Relaxed point defects in ScSbSi2Se6 (R3)

Each is one defect in a periodic cell, named by the atoms that it adds and removes. Nearby atoms may have rearranged, and its site needn't be the most stable one. Unless it was free, the lattice is the bulk crystal's, which may come from another functional.

Si in place of one Se atom (Sb5Sc5Se29Si11, charge +3, atomic moments summing to 0.6 μB), loosely relaxed in r2SCAN+rVV10:
50
Lattice="0 -7.6391 -6.7085 9.9235 -5.7293 0 -3.3078 -9.5488 6.7085" pbc="T T T"
Sc 3.51 -9.706 -6.334
Si 0.066 -7.837 -5.988
Se 8.792 -15.313 -5.165
Se 9.035 -11.624 -5.173
Se 5.545 -13.497 -4.989
Se 2.154 -7.852 -5.042
Se 2.228 -11.51 -4.856
Se 5.565 -9.599 -4.693
Se 1.106 -5.949 -1.86
Se 7.808 -13.373 -1.758
Se 7.611 -9.619 -1.824
Se 4.445 -7.583 -1.762
Se 7.752 -17.321 -1.69
Se 4.366 -11.638 -1.743
Se 4.298 -15.196 -1.609
Se 1.212 -13.321 -1.606
Se 1 -9.589 -1.65
Si 6.547 -11.547 -1.129
Si 3.275 -5.724 -1.108
Si 3.372 -17.138 -0.894
Si -0.017 -11.509 -0.94
Sb -0.001 -3.842 -0.319
Sc 6.596 -7.659 -0.061
Sc 6.688 -19.178 -0.023
Sb 6.702 -15.144 -0.003
Sc 0.08 -7.637 0.01
Sb 6.661 -3.896 -0.023
Sb 0.031 -15.327 0.085
Sb 3.31 -9.539 0.091
Sc 3.309 -13.323 0.152
Si 6.659 -11.372 1.128
Si 3.31 -5.755 1.163
Si 3.23 -17.177 1.395
Si -0.002 -11.297 1.353
Se -0.987 -5.607 1.592
Se 5.542 -17.333 1.828
Se 5.531 -13.246 1.838
Se 5.661 -9.437 1.798
Se 2.158 -7.617 1.834
Se 2.201 -11.499 1.945
Se -0.985 -9.304 1.863
Se 2.227 -15.213 1.952
Se -1.395 -12.907 2.333
Si -2.998 -11.684 3.799
Se 4.339 -15.35 4.798
Se -2.19 -7.58 4.821
Se 0.883 -13.236 5.038
Si 6.635 -15.305 5.099
Se 4.514 -11.319 5.054
Se 1.089 -9.595 5.232

Si in place of one Se atom (Sb5Sc5Se29Si11, charge -1, atomic moments summing to 0.4 μB), relaxed in r2SCAN+rVV10:
50
Lattice="0 -7.6391 -6.7085 9.9235 -5.7293 0 -3.3078 -9.5488 6.7085" pbc="T T T"
Si -0.011 -7.68 -5.709
Se 8.767 -15.246 -4.987
Se 5.512 -13.5 -4.959
Se 8.944 -11.45 -4.972
Se 2.324 -11.397 -4.954
Se 2.18 -7.779 -5.026
Se 5.431 -9.478 -4.883
Se 7.583 -9.51 -1.789
Se 1.126 -5.898 -1.816
Se 7.704 -17.288 -1.738
Se 4.326 -15.216 -1.716
Se 1.182 -13.269 -1.746
Se 7.808 -13.291 -1.716
Se 4.408 -11.581 -1.72
Se 0.974 -9.484 -1.677
Se 4.48 -7.622 -1.734
Si 3.311 -17.17 -1.094
Si -0.024 -11.451 -1.084
Si 6.613 -11.453 -1.066
Si 3.301 -5.762 -1.133
Sb 0.099 -3.69 -0.223
Sc 6.611 -19.111 0.016
Sb -0.049 -15.323 -0.014
Sc 3.276 -13.379 0.029
Sc 6.629 -7.68 0.007
Sb 6.626 -3.853 0.016
Sc 3.364 -1.979 -0.015
Sb 6.613 -15.261 0.069
Sb 3.301 -9.557 0.059
Sc -0.029 -7.581 0.097
Si 3.305 -5.718 1.13
Si 3.286 -17.188 1.17
Si -0.028 -11.471 1.179
Si 6.644 -11.485 1.201
Se 5.494 -17.3 1.779
Se 2.263 -15.236 1.792
Se -1.219 -13.312 1.835
Se 5.369 -13.311 1.801
Se 2.175 -11.584 1.796
Se -1 -9.505 1.845
Se 5.622 -9.51 1.81
Se 2.13 -7.558 1.824
Se -1.16 -5.94 1.893
Se 4.318 -15.372 4.934
Se 1.05 -13.389 4.936
Si -2.015 -11.419 4.922
Se 1.12 -9.662 4.942
Se 4.497 -11.377 4.971
Se -2.343 -7.57 4.964
Si 6.578 -15.337 5.427

Se in place of one Sc atom (Sb5Sc4Se31Si10, charge -1), loosely relaxed in r2SCAN+rVV10:
50
Lattice="0 -7.6391 -6.7085 9.9235 -5.7293 0 -3.3078 -9.5488 6.7085" pbc="T T T"
Sb 6.628 -11.439 -6.681
Si -0.026 -7.641 -5.544
Se 8.652 -15.198 -4.912
Se 5.525 -13.467 -4.929
Se 2.37 -11.434 -4.946
Se 8.928 -11.402 -4.877
Se 5.428 -9.472 -4.924
Se 2.157 -7.815 -4.913
Se 1.127 -9.895 -2.253
Se 4.326 -15.238 -1.777
Se 4.516 -7.561 -1.848
Se 7.664 -17.259 -1.677
Se 1.158 -13.444 -1.67
Se 7.861 -13.306 -1.726
Se 4.469 -11.597 -1.737
Se 7.657 -9.532 -1.677
Se 1.119 -5.876 -1.737
Si 0.012 -11.49 -1.22
Si 3.327 -5.75 -1.15
Si 3.309 -17.171 -1.114
Si 6.677 -11.492 -1.006
Sb 3.149 -9.606 -0.274
Sb 0.005 -15.287 0.05
Sb 6.745 -15.186 0.04
Sc 3.338 -13.398 0.026
Sc 6.561 -7.657 -0.027
Sc 3.276 -1.929 0.001
Sc 6.614 -19.085 0.052
Se 0.324 -7.561 0.103
Sb -0.111 -3.896 0.258
Si 0.009 -11.381 1.056
Si 3.342 -5.738 1.114
Si 3.333 -17.178 1.151
Si 6.561 -11.356 1.263
Se 5.363 -9.437 1.631
Se 2.211 -11.516 1.668
Se 5.515 -17.3 1.796
Se 2.328 -15.22 1.801
Se 5.406 -13.252 1.843
Se -1.164 -13.232 1.77
Se -0.937 -9.424 1.795
Se 2.167 -7.552 1.855
Se -1.338 -5.451 2.19
Se 4.409 -15.391 4.953
Se 1.014 -13.33 4.953
Se -2.15 -11.42 4.997
Se 4.498 -11.379 4.964
Se 1.102 -9.675 4.964
Se -2.309 -7.601 5.012
Si 6.609 -15.299 5.613

Se in place of one Sc atom (Sb5Sc4Se31Si10, charge -3), loosely relaxed in r2SCAN+rVV10:
50
Lattice="0 -7.6391 -6.7085 9.9235 -5.7293 0 -3.3078 -9.5488 6.7085" pbc="T T T"
Sb 6.674 -11.492 -6.649
Si -0.026 -7.722 -5.532
Se 5.485 -13.438 -5.069
Se 2.31 -11.478 -4.959
Se 2.198 -7.904 -5.002
Se 8.634 -15.196 -4.851
Se 5.395 -9.549 -4.931
Se 9.028 -11.444 -4.827
Se 1.484 -5.433 -2.584
Se 7.47 -13.411 -1.893
Se 1.068 -9.661 -1.935
Se 4.504 -7.63 -1.758
Se 7.689 -17.265 -1.664
Se 4.312 -15.231 -1.651
Se 1.142 -13.365 -1.67
Se 7.579 -9.628 -1.675
Se 4.293 -11.555 -1.637
Si 3.342 -5.721 -1.257
Si 3.303 -17.175 -1.086
Si 6.515 -11.564 -1.061
Si 0.01 -11.429 -1.129
Se 0.552 -6.558 -0.698
Sc 3.266 -1.998 -0.062
Sb -0.009 -15.319 0.007
Sb 3.106 -9.448 0.05
Sc 6.618 -7.702 0.008
Sc 6.595 -19.092 0.066
Sb 6.77 -15.173 0.082
Sc 3.295 -13.393 0.064
Sb -0.119 -4.21 0.261
Si 3.239 -5.807 1.043
Si -0.019 -11.338 1.138
Si 3.293 -17.24 1.175
Si 6.562 -11.443 1.216
Se -1.138 -13.286 1.705
Se 5.461 -17.372 1.832
Se 2.276 -15.282 1.83
Se 2.175 -11.543 1.773
Se 5.515 -9.479 1.757
Se 5.375 -13.302 1.868
Se -0.978 -9.461 1.855
Se 2.339 -7.592 2.039
Se -1.281 -5.788 2.081
Se 4.419 -15.444 4.946
Se 1.106 -9.695 4.946
Se 1.218 -13.348 4.999
Se -2.142 -11.436 4.976
Se 4.536 -11.335 4.96
Se -2.347 -7.611 5.035
Si 6.616 -15.349 5.621

Se in place of one Sc atom (Sb5Sc4Se31Si10, charge -5), loosely relaxed in r2SCAN+rVV10:
50
Lattice="0 -7.6391 -6.7085 9.9235 -5.7293 0 -3.3078 -9.5488 6.7085" pbc="T T T"
Sb 6.773 -11.411 -6.585
Si -0.007 -7.647 -5.501
Se 2.232 -8.02 -5.151
Se 8.69 -15.214 -4.977
Se 5.595 -13.433 -5.014
Se 2.23 -11.569 -4.988
Se 5.299 -9.577 -4.992
Se 9.378 -11.399 -4.547
Se 1.14 -9.764 -2.117
Se 2 -4.352 -2.11
Se 7.504 -13.4 -1.842
Se 7.671 -17.234 -1.672
Se 1.123 -13.402 -1.689
Se 7.494 -9.629 -1.742
Se 4.363 -7.685 -1.718
Se 4.308 -15.223 -1.589
Se 4.266 -11.581 -1.601
Si 0.021 -11.432 -1.222
Si 3.245 -17.169 -1.09
Si 6.493 -11.556 -1.053
Si 2.804 -6.148 -1.01
Se 0.677 -6.986 -0.735
Sc 3.108 -2.261 -0.389
Sb -0.089 -15.388 -0.033
Sc 6.651 -7.685 -0.011
Sb 0.089 -4.521 -0.043
Sc 6.531 -19.086 0.127
Sb 6.78 -15.18 0.102
Sc 3.244 -13.415 0.091
Sb 3.103 -9.483 0.105
Si -0.006 -11.317 1.036
Si 3.19 -17.272 1.17
Si 6.584 -11.453 1.221
Si 3.359 -5.848 1.185
Se -1.174 -13.207 1.566
Se 5.489 -9.487 1.715
Se -0.891 -9.394 1.733
Se 2.177 -15.305 1.816
Se 2.129 -11.616 1.811
Se 5.35 -17.372 1.856
Se 5.345 -13.296 1.858
Se -1.296 -5.768 2.079
Se 2.51 -7.653 2.222
Se -2.261 -11.109 4.759
Se 4.53 -11.269 4.94
Se 1.056 -9.682 4.907
Se 4.336 -15.375 4.954
Se -2.452 -7.471 5.023
Se 1.512 -13.412 5.252
Si 6.505 -15.183 5.643

Se in place of one Sc atom (Sb5Sc4Se31Si10, charge -2, atomic moments summing to 0.6 μB), loosely relaxed in r2SCAN+rVV10:
50
Lattice="0 -7.6391 -6.7085 9.9235 -5.7293 0 -3.3078 -9.5488 6.7085" pbc="T T T"
Sb 6.679 -11.475 -6.663
Si -0.015 -7.713 -5.529
Se 5.468 -13.445 -5.053
Se 2.325 -11.474 -4.963
Se 2.202 -7.901 -4.984
Se 5.424 -9.527 -4.935
Se 8.639 -15.201 -4.843
Se 9 -11.445 -4.832
Se 1.416 -5.548 -2.454
Se 1.06 -9.69 -1.945
Se 7.597 -13.34 -1.849
Se 4.539 -7.623 -1.796
Se 4.319 -15.235 -1.721
Se 1.15 -13.384 -1.675
Se 4.349 -11.583 -1.699
Se 7.611 -9.589 -1.654
Se 7.691 -17.267 -1.645
Si 3.409 -5.711 -1.287
Si 3.321 -17.174 -1.111
Si 0.011 -11.461 -1.115
Si 6.54 -11.515 -1.035
Se 0.32 -6.64 -0.619
Sc 3.274 -1.988 -0.056
Sb 0.007 -15.33 0.017
Sc 3.322 -13.411 0.031
Sb 3.113 -9.497 -0.035
Sc 6.6 -7.679 0.018
Sc 6.619 -19.11 0.076
Sb 6.792 -15.211 0.136
Sb -0.171 -4.126 0.304
Si 3.25 -5.782 1.01
Si 3.313 -17.22 1.152
Si -0.01 -11.383 1.154
Si 6.53 -11.414 1.246
Se 2.203 -11.541 1.739
Se 5.492 -17.344 1.815
Se 2.303 -15.266 1.812
Se -1.128 -13.321 1.756
Se 5.471 -9.45 1.757
Se 5.37 -13.29 1.868
Se -0.994 -9.503 1.875
Se 2.193 -7.562 1.865
Se -1.33 -5.728 2.14
Se 1.202 -13.324 4.942
Se 1.119 -9.701 4.939
Se 4.426 -15.435 4.958
Se -2.149 -11.453 5
Se 4.542 -11.361 4.972
Se -2.329 -7.62 5.038
Si 6.623 -15.348 5.626

Se in place of one Sc atom (Sb5Sc4Se31Si10, charge -4, atomic moments summing to 0.7 μB), loosely relaxed in r2SCAN+rVV10:
50
Lattice="0 -7.6391 -6.7085 9.9235 -5.7293 0 -3.3078 -9.5488 6.7085" pbc="T T T"
Si -0.048 -7.694 -5.557
Se 8.699 -15.259 -4.963
Se 5.596 -13.402 -5.028
Se 5.372 -9.527 -4.958
Se 2.171 -7.858 -5.001
Se 2.291 -11.49 -4.943
Se 8.998 -11.42 -4.874
Se 1.435 -5.21 -2.595
Se 1.122 -9.704 -2.062
Se 7.567 -13.362 -1.849
Se 7.694 -17.228 -1.691
Se 1.144 -13.375 -1.681
Se 7.564 -9.618 -1.711
Se 4.398 -7.648 -1.686
Se 4.344 -15.199 -1.621
Se 4.299 -11.542 -1.611
Si 0.034 -11.409 -1.198
Si 3.303 -17.145 -1.096
Si 6.53 -11.539 -1.054
Si 2.96 -5.927 -1.068
Se 0.746 -6.937 -0.402
Sc 3.249 -2.006 -0.066
Sc 6.571 -19.069 0.027
Sb -0.043 -15.308 0
Sc 6.645 -7.692 -0.013
Sb 6.808 -15.15 0.086
Sc 3.278 -13.392 0.086
Sb 3.125 -9.452 0.07
Sb 0.053 -4.465 0.08
Si 0.001 -11.31 1.066
Si 3.288 -17.225 1.165
Si 6.574 -11.421 1.221
Si 3.354 -5.81 1.191
Se -1.172 -13.217 1.613
Se 5.482 -9.461 1.723
Se 5.452 -17.363 1.824
Se 2.259 -15.281 1.836
Se 2.149 -11.599 1.802
Se -0.92 -9.422 1.812
Se 5.377 -13.281 1.859
Se -1.311 -5.713 2.121
Se 2.5 -7.609 2.221
Se 4.402 -15.43 4.911
Se -2.132 -11.368 4.927
Se 4.515 -11.294 4.907
Se 1.109 -9.685 4.95
Se -2.361 -7.577 5.009
Se 1.036 -13.459 5.127
Si 6.609 -15.318 5.598
Sb 3.279 -13.376 6.662

Se in place of one Sb atom (Sb4Sc5Se31Si10, charge -1), relaxed in r2SCAN+rVV10:
50
Lattice="0 -7.6391 -6.7085 9.9235 -5.7293 0 -3.3078 -9.5488 6.7085" pbc="T T T"
Si -0.144 -7.603 -5.469
Se 5.49 -13.438 -4.962
Se 2.337 -11.295 -4.997
Se 5.428 -9.482 -4.965
Se 8.663 -15.212 -4.837
Se 8.866 -11.362 -4.83
Se 2.06 -7.803 -4.702
Se 4.411 -15.275 -1.773
Se 1.128 -13.373 -1.762
Se 7.798 -13.261 -1.76
Se 4.373 -11.572 -1.804
Se 4.49 -7.504 -1.761
Se 1.103 -5.761 -1.753
Se 7.728 -17.335 -1.739
Se 0.976 -9.507 -1.727
Se 7.58 -9.482 -1.731
Si 3.371 -17.255 -1.254
Si 0.016 -11.53 -1.111
Si 6.568 -11.44 -1.133
Si 3.325 -5.637 -1.144
Sc 0.088 -18.777 -0.102
Sc 3.208 -13.429 -0.125
Sb 6.649 -15.277 0.007
Sb 3.264 -9.567 0.009
Sc -0.002 -7.611 0.003
Sc 6.574 -7.634 0.014
Sb 0.034 -3.793 0.067
Sc 6.769 -19.105 0.155
Se -0.078 -15.978 0.369
Si 3.312 -17.216 1.029
Si 6.56 -11.468 1.129
Si 3.301 -5.648 1.112
Si -0.021 -11.448 1.155
Se 5.483 -17.254 1.747
Se 2.177 -15.343 1.716
Se 2.233 -11.609 1.656
Se 5.376 -13.332 1.754
Se 5.584 -9.499 1.786
Se -0.936 -9.43 1.782
Se 2.112 -7.495 1.757
Se -1.161 -5.839 1.766
Se -1.215 -13.149 1.966
Se 1.357 -9.773 4.529
Se 1.04 -13.23 4.938
Se 4.428 -15.392 4.953
Se 4.694 -11.461 5.02
Se -2.129 -11.357 5.014
Se -2.082 -7.715 5.207
Si 6.6 -15.277 5.679
Sb 3.295 -13.319 6.674

Se in place of one Sb atom (Sb4Sc5Se31Si10, charge -3), relaxed in r2SCAN+rVV10:
50
Lattice="0 -7.6391 -6.7085 9.9235 -5.7293 0 -3.3078 -9.5488 6.7085" pbc="T T T"
Si 0.053 -7.6 -5.493
Se 8.704 -15.17 -4.902
Se 5.49 -13.431 -4.928
Se 8.923 -11.366 -4.919
Se 2.3 -11.338 -4.922
Se 5.489 -9.47 -4.926
Se 2.098 -7.782 -4.589
Se 7.745 -17.274 -1.777
Se 1.19 -13.283 -1.784
Se 4.377 -15.232 -1.747
Se 7.818 -13.236 -1.739
Se 4.392 -11.572 -1.736
Se 0.968 -9.473 -1.66
Se 7.583 -9.46 -1.717
Se 4.497 -7.525 -1.72
Se 1.099 -5.785 -1.719
Si 3.289 -17.173 -1.193
Si 0.028 -11.514 -1.104
Si 6.592 -11.423 -1.102
Si 3.319 -5.657 -1.124
Se 0.032 -16.499 -0.054
Sb 3.357 -20.938 -0.006
Sc 6.78 -19.172 -0.031
Sc 0.013 -18.947 -0.018
Sc 3.179 -13.463 0.005
Sb 3.268 -9.563 0.026
Sc -0.015 -7.603 0.049
Sb 6.598 -15.304 0.062
Sc 6.593 -7.621 0.06
Sb 0.02 -3.733 0.051
Si 3.245 -17.096 1.095
Si 3.301 -5.649 1.135
Si -0.06 -11.504 1.157
Si 6.597 -11.459 1.158
Se 5.503 -17.333 1.634
Se 5.372 -13.289 1.746
Se 2.182 -11.575 1.726
Se -1.191 -13.302 1.818
Se -0.975 -9.476 1.8
Se 5.6 -9.502 1.825
Se 2.122 -7.505 1.783
Se -1.137 -5.827 1.795
Se 2.487 -15.169 1.929
Se 1.252 -9.641 4.529
Se -2.494 -7.556 4.789
Se 1.032 -13.28 4.938
Se -2.181 -11.398 4.96
Se 4.546 -11.377 4.979
Se 4.433 -15.44 5.07
Si 6.673 -15.205 5.636

Se in place of one Sb atom (Sb4Sc5Se31Si10, charge -5), loosely relaxed in r2SCAN+rVV10:
50
Lattice="0 -7.6391 -6.7085 9.9235 -5.7293 0 -3.3078 -9.5488 6.7085" pbc="T T T"
Si 0.011 -7.625 -5.387
Se 2.302 -11.296 -4.991
Se 5.353 -9.411 -4.955
Se 8.631 -15.208 -4.865
Se 5.426 -13.45 -4.913
Se 8.888 -11.376 -4.84
Se 2.052 -7.815 -4.599
Se 1.081 -13.181 -2.043
Se 7.638 -17.302 -1.78
Se 4.339 -15.315 -1.777
Se 4.348 -11.637 -1.771
Se 7.793 -13.22 -1.742
Se 0.901 -9.472 -1.703
Se 7.531 -9.444 -1.723
Se 4.505 -7.506 -1.748
Se 1.097 -5.76 -1.716
Si 3.303 -17.307 -1.252
Si -0.072 -11.506 -1.182
Si 6.551 -11.422 -1.13
Si 3.332 -5.65 -1.126
Sc 0.135 -18.321 -0.095
Sb 3.243 -9.696 -0.104
Sb 3.289 -20.93 0.039
Sc 2.75 -13.89 -0.035
Sc -0.037 -7.603 0.023
Sc 6.799 -19.189 0.062
Sb 6.489 -15.38 0.144
Sc 6.551 -7.65 0.085
Sb 0.085 -3.717 0.085
Se 0.848 -15.785 0.186
Si 2.883 -16.954 0.976
Si -0.084 -11.521 1.089
Si 6.59 -11.466 1.131
Si 3.237 -5.662 1.128
Se 5.45 -17.399 1.531
Se 2.182 -11.718 1.493
Se 2.079 -7.531 1.747
Se 5.405 -13.291 1.762
Se -0.962 -9.493 1.759
Se 5.511 -9.541 1.785
Se -1.13 -5.794 1.753
Se -1.177 -13.267 1.901
Se 3.076 -15.151 2.295
Se 1.424 -10.066 4.306
Se 1.012 -13.239 4.994
Se 4.644 -11.498 5.038
Se -2.079 -11.286 5.049
Se -2.271 -7.633 4.982
Se 4.452 -15.426 5.212
Si 6.678 -15.186 5.764

Se in place of one Sb atom (Sb4Sc5Se31Si10, charge -2, atomic moments summing to 0.7 μB), relaxed in r2SCAN+rVV10:
50
Lattice="0 -7.6391 -6.7085 9.9235 -5.7293 0 -3.3078 -9.5488 6.7085" pbc="T T T"
Si -0.041 -7.6 -5.493
Se 8.663 -15.18 -4.883
Se 5.485 -13.424 -4.94
Se 8.878 -11.357 -4.904
Se 2.31 -11.314 -4.923
Se 5.479 -9.465 -4.937
Se 2.045 -7.748 -4.647
Se 7.741 -17.289 -1.761
Se 4.406 -15.234 -1.765
Se 1.187 -13.282 -1.795
Se 4.39 -11.562 -1.753
Se 7.808 -13.244 -1.734
Se 0.969 -9.467 -1.676
Se 7.589 -9.47 -1.708
Se 4.473 -7.515 -1.732
Se 1.082 -5.771 -1.723
Si 3.364 -17.193 -1.209
Si 0.03 -11.505 -1.11
Si 6.585 -11.427 -1.096
Si 3.301 -5.647 -1.124
Sc 3.197 -13.434 -0.058
Sb 3.328 -20.953 -0.011
Sc 6.788 -19.157 0.022
Sc 0.029 -18.929 -0.003
Se 0.089 -16.38 -0.003
Sb 6.631 -15.293 0.047
Sb 3.257 -9.551 0.027
Sc -0.013 -7.603 0.047
Sc 6.571 -7.629 0.043
Sb 0.013 -3.755 0.073
Si 3.317 -17.15 1.075
Si 3.293 -5.638 1.135
Si -0.043 -11.502 1.153
Si 6.577 -11.461 1.166
Se 5.535 -17.321 1.687
Se 2.2 -11.588 1.718
Se 2.375 -15.243 1.811
Se -1.172 -13.3 1.832
Se 5.372 -13.31 1.764
Se -0.967 -9.48 1.798
Se 5.584 -9.498 1.818
Se 2.119 -7.497 1.784
Se -1.152 -5.831 1.799
Se 1.29 -9.648 4.567
Se 1.009 -13.259 4.945
Se -2.348 -7.63 4.907
Se 4.404 -15.429 5.005
Se -2.154 -11.38 5.001
Se 4.598 -11.406 4.967
Si 6.611 -15.24 5.641

Se in place of one Sb atom (Sb4Sc5Se31Si10, charge -4, atomic moments summing to 0.7 μB), relaxed in r2SCAN+rVV10:
50
Lattice="0 -7.6391 -6.7085 9.9235 -5.7293 0 -3.3078 -9.5488 6.7085" pbc="T T T"
Si 0.016 -7.625 -5.418
Se 2.311 -11.25 -5.001
Se 8.638 -15.201 -4.871
Se 5.436 -13.434 -4.92
Se 8.894 -11.378 -4.861
Se 5.41 -9.429 -4.936
Se 2.072 -7.796 -4.637
Se 1.132 -13.156 -2.034
Se 7.668 -17.305 -1.777
Se 4.368 -15.313 -1.792
Se 7.787 -13.233 -1.751
Se 4.324 -11.652 -1.74
Se 7.517 -9.458 -1.717
Se 0.908 -9.449 -1.69
Se 4.485 -7.491 -1.727
Se 1.083 -5.753 -1.723
Si 3.348 -17.302 -1.255
Si -0.041 -11.491 -1.172
Si 6.539 -11.441 -1.125
Si 3.307 -5.63 -1.123
Sb 3.236 -9.657 -0.064
Sb 3.315 -20.956 0.023
Sc 6.797 -19.19 0.045
Sc 0.1 -18.521 -0.016
Sc 2.869 -13.786 -0.049
Sc -0.048 -7.592 0.03
Se 0.945 -15.837 0.08
Sb 6.529 -15.371 0.108
Sc 6.553 -7.648 0.08
Sb 0.043 -3.722 0.084
Si 3.023 -17.018 0.989
Si -0.074 -11.52 1.099
Si 6.544 -11.495 1.133
Si 3.246 -5.63 1.13
Se 5.462 -17.367 1.576
Se 2.18 -11.68 1.57
Se 5.334 -13.331 1.736
Se -0.973 -9.498 1.77
Se 5.517 -9.545 1.795
Se 2.077 -7.494 1.756
Se -1.185 -5.83 1.777
Se -1.16 -13.299 1.857
Se 2.799 -15.177 2.28
Se 1.349 -9.936 4.419
Se 1.001 -13.214 5.004
Se 4.641 -11.497 4.99
Se -2.099 -11.323 5.048
Se -2.261 -7.639 4.977
Se 4.448 -15.432 5.153
Si 6.671 -15.197 5.733

Se in place of one Si atom (Sb5Sc5Se31Si9, charge +2), loosely relaxed in r2SCAN+rVV10:
50
Lattice="0 -7.6391 -6.7085 9.9235 -5.7293 0 -3.3078 -9.5488 6.7085" pbc="T T T"
Sc 3.297 -9.477 -6.633
Si 0.025 -7.605 -5.566
Se 5.458 -13.419 -5.014
Se 2.285 -11.431 -5.023
Se 8.914 -11.341 -5.033
Se 8.769 -15.184 -4.853
Se 5.494 -9.458 -4.9
Se 2.202 -7.688 -4.878
Se 8.065 -12.997 -1.918
Se 7.746 -17.305 -1.809
Se 4.332 -15.292 -1.791
Se 1.209 -13.338 -1.788
Se 4.47 -11.647 -1.826
Se 7.509 -9.329 -1.759
Se 4.626 -7.545 -1.769
Se 0.269 -6.127 -1.814
Se 0.995 -9.529 -1.694
Se 3.25 -5.641 -1.368
Si 3.319 -17.246 -1.179
Si 0.015 -11.503 -1.133
Si 6.618 -11.323 -1.119
Sb 3.382 -20.927 -0.059
Sc 6.688 -19.122 -0.098
Sb 6.583 -15.366 0.027
Sb 0.026 -15.278 -0.007
Sc 3.344 -13.416 -0.031
Sb 3.33 -9.644 -0.03
Sc 6.645 -7.59 0.109
Sb -0.142 -3.795 0.05
Sc -0.067 -7.794 0.225
Si 3.316 -5.687 1
Si 3.298 -17.155 1.088
Si 0.03 -11.521 1.132
Si 6.61 -11.474 1.155
Se 5.575 -17.215 1.667
Se -1.119 -13.425 1.747
Se 2.257 -11.572 1.707
Se 2.198 -7.554 1.655
Se 2.343 -15.205 1.781
Se 5.42 -13.333 1.776
Se 5.607 -9.516 1.806
Se -1.141 -5.864 1.837
Se -1.062 -9.67 1.911
Se 1.143 -9.838 4.839
Se 1.038 -13.027 4.904
Se 4.564 -11.42 4.903
Se -2.247 -7.635 4.921
Se 4.428 -15.37 4.957
Se -2.149 -11.445 5.016
Si 6.625 -15.286 5.59

Se in place of one Si atom (Sb5Sc5Se31Si9, charge +4), loosely relaxed in r2SCAN+rVV10:
50
Lattice="0 -7.6391 -6.7085 9.9235 -5.7293 0 -3.3078 -9.5488 6.7085" pbc="T T T"
Sc 3.214 -9.47 -6.46
Si -0.028 -7.604 -5.485
Se 5.433 -13.337 -5.076
Se 2.235 -11.506 -5.01
Se 8.832 -11.353 -4.959
Se 5.534 -9.508 -4.87
Se 8.763 -15.219 -4.83
Se 2.145 -7.621 -4.796
Se 4.348 -15.304 -1.764
Se 1.207 -13.36 -1.75
Se 8.082 -12.994 -1.844
Se 4.445 -11.619 -1.811
Se 7.734 -17.318 -1.75
Se 1.009 -9.529 -1.673
Se 7.506 -9.324 -1.731
Se 4.595 -7.647 -1.746
Se 0.417 -6.11 -1.745
Se 3.264 -5.678 -1.461
Si 3.391 -17.276 -1.142
Si 0.01 -11.51 -1.121
Si 6.611 -11.324 -1.108
Sb 3.327 -9.632 -0.06
Sb 3.365 -20.882 -0.028
Sc 6.709 -19.12 -0.008
Sb 0.035 -15.251 0.034
Sc 3.365 -13.438 -0.007
Sb -0.132 -3.833 0.047
Sb 6.618 -15.358 0.079
Sc 6.624 -7.605 0.153
Sc -0.085 -7.778 0.279
Si 3.292 -5.706 0.877
Si 3.317 -17.167 1.133
Si 0.06 -11.521 1.148
Si 6.589 -11.464 1.178
Se 2.246 -7.594 1.633
Se 5.583 -17.21 1.729
Se 2.283 -11.563 1.691
Se 2.317 -15.222 1.81
Se -1.055 -13.471 1.761
Se 5.442 -13.336 1.808
Se 5.505 -9.521 1.802
Se -1.153 -5.799 1.865
Se -1.039 -9.692 1.967
Se 1.204 -10.076 4.844
Se 1.103 -12.663 4.929
Se 4.628 -11.438 4.945
Se 4.384 -15.331 5.027
Se -2.254 -7.625 4.98
Se -2.155 -11.412 5.082
Si 6.598 -15.258 5.631

Se in place of one Si atom (Sb5Sc5Se31Si9, charge -2), loosely relaxed in r2SCAN+rVV10:
50
Lattice="0 -7.6391 -6.7085 9.9235 -5.7293 0 -3.3078 -9.5488 6.7085" pbc="T T T"
Si 0.041 -7.7 -5.546
Se 2.272 -7.917 -5.05
Se 8.643 -15.156 -4.9
Se 2.283 -11.412 -4.935
Se 5.412 -9.591 -4.925
Se 9.175 -11.44 -4.768
Se 4.392 -11.69 -1.754
Se 7.617 -9.635 -1.759
Se 7.674 -13.446 -1.68
Se 1.19 -13.296 -1.685
Se 0.95 -9.502 -1.741
Se 4.554 -7.772 -1.735
Se 7.736 -17.312 -1.645
Se 4.315 -15.217 -1.648
Se 0.694 -5.932 -1.581
Se 3.051 -4.805 -1.498
Si 3.307 -17.173 -1.06
Si 6.566 -11.541 -1.08
Si 0.02 -11.452 -1.025
Sb 3.423 -9.462 -0.178
Sc 6.559 -7.68 -0.15
Sb -0.115 -3.92 0.037
Sb 3.487 -20.982 0.11
Sc 6.677 -19.128 0.13
Sb 0 -15.367 0.093
Sb 6.587 -15.311 0.134
Sc 3.264 -13.372 0.118
Sc -0.067 -7.704 0.069
Si 3.233 -5.556 0.729
Si 3.267 -17.263 1.203
Si 0.033 -11.463 1.24
Si 6.574 -11.45 1.183
Se 2.215 -7.44 1.538
Se 5.397 -5.784 1.472
Se 2.215 -11.571 1.811
Se 5.611 -9.457 1.757
Se -1.166 -5.858 1.846
Se 5.454 -17.391 1.854
Se 2.292 -15.301 1.881
Se -1.169 -13.299 1.894
Se 5.401 -13.29 1.881
Se -0.991 -9.523 1.915
Se 4.443 -15.402 4.896
Se 1.749 -12.954 4.883
Se -2.186 -11.443 4.917
Se 4.631 -11.284 5.013
Se 1.114 -9.545 4.95
Se -2.289 -7.613 5.03
Si 6.611 -15.317 5.604
Sc 0.02 -11.726 6.476
